Computed properties of Ba2V2Ni2As3P (C2)

Ba2V2Ni2As3P was built from BaVNiP2 (I-4m2; itself a constructed crystal) by replacing 75% of the P by As in an ordered pattern.

r2SCAN: meta-GGA DFT (VASP), gave the structure
PBEsol: plane-wave DFT (VASP), relaxed for itself
PET-OMat-S: machine-learned potential, relaxed for itself

Computing times, on virtual CPUs of a shared Intel Xeon server
Method | k-points | One run
r2SCAN (VASP) | 6×6×6 | not given
PBEsol (VASP) | 6×6×6 | not given
PET-OMat-S | n/a | under 1 s on 1 CPU
PBEsol+DMFT (w2dynamics) | 6×6×6 | 15 min on 8 CPUs
One run is the wall time to compute the 10-atom cell from scratch, at fixed geometry with those k-points, plus any analysis of its bands, orbitals and charges, which differs between methods. DMFT's k-points and times are for primitive cells, which can have fewer atoms, and one run covers its bands and all the iterations of its loop.

r2SCAN tends to overstate a metal's moments. The formation energy's elemental references include orthorhombic P. Bulk Ba2V2Ni2As3P was computed with parallel spins. At its relaxed geometry under PBEsol, one antiparallel start ends about 75 meV per magnetic atom higher, and no other order was tried. That test may not hold for r2SCAN, which finds much larger moments.

data_Ba2V2Ni2As3P
_symmetry_space_group_name_H-M 'C2'
_symmetry_Int_Tables_number 5
_cell_length_a 5.642
_cell_length_b 13.073
_cell_length_c 5.643
_cell_angle_alpha 90
_cell_angle_beta 90.03
_cell_angle_gamma 90
loop_
_atom_site_label
_atom_site_fract_x
_atom_site_fract_y
_atom_site_fract_z
As1 0 0.6471 0
As2 0 0.1482 0.5
As3 0 0.8532 0.5
P1 0 0.346 0
V1 0.2468 0.2516 0.2463
Ni1 0.256 0.7535 0.2437
Ba1 0 0.9972 0
Ba2 0 0.498 0.5

At 0 K, PET-OMat-S finds no imaginary vibration in a supercell of 80 atoms.

Formation energy (eV/atom): r2SCAN gives −0.931, PBEsol gives −0.799, PET-OMat-S gives −0.742
Spin moment per atom (μB): r2SCAN gives 0.22, PBEsol gives 0.20
Volume per atom (Å³): r2SCAN gives 20.81, PBEsol gives 19.89, PET-OMat-S gives 20.96
Bulk modulus (GPa): PET-OMat-S gives 60

It has no band gap in r2SCAN, and the states at the Fermi level are mainly V d and Ni d. Dynamical mean-field theory (PBEsol+DMFT in w2dynamics; U = 8.5 eV and J = 0.93 eV on Ni d; U = 4.9 eV and J = 0.64 eV on V d; a static U of 2 eV on As p and 2 eV on P p) describes the paramagnet at 600 K. Such results depend on U and J, and some true Mott insulators stay metals. The paramagnet is a metal whose quasiparticles are damped, so its mass enhancement is rough. It has a mass enhancement of 2.0 and unscreened d moments of up to 1.0 μB.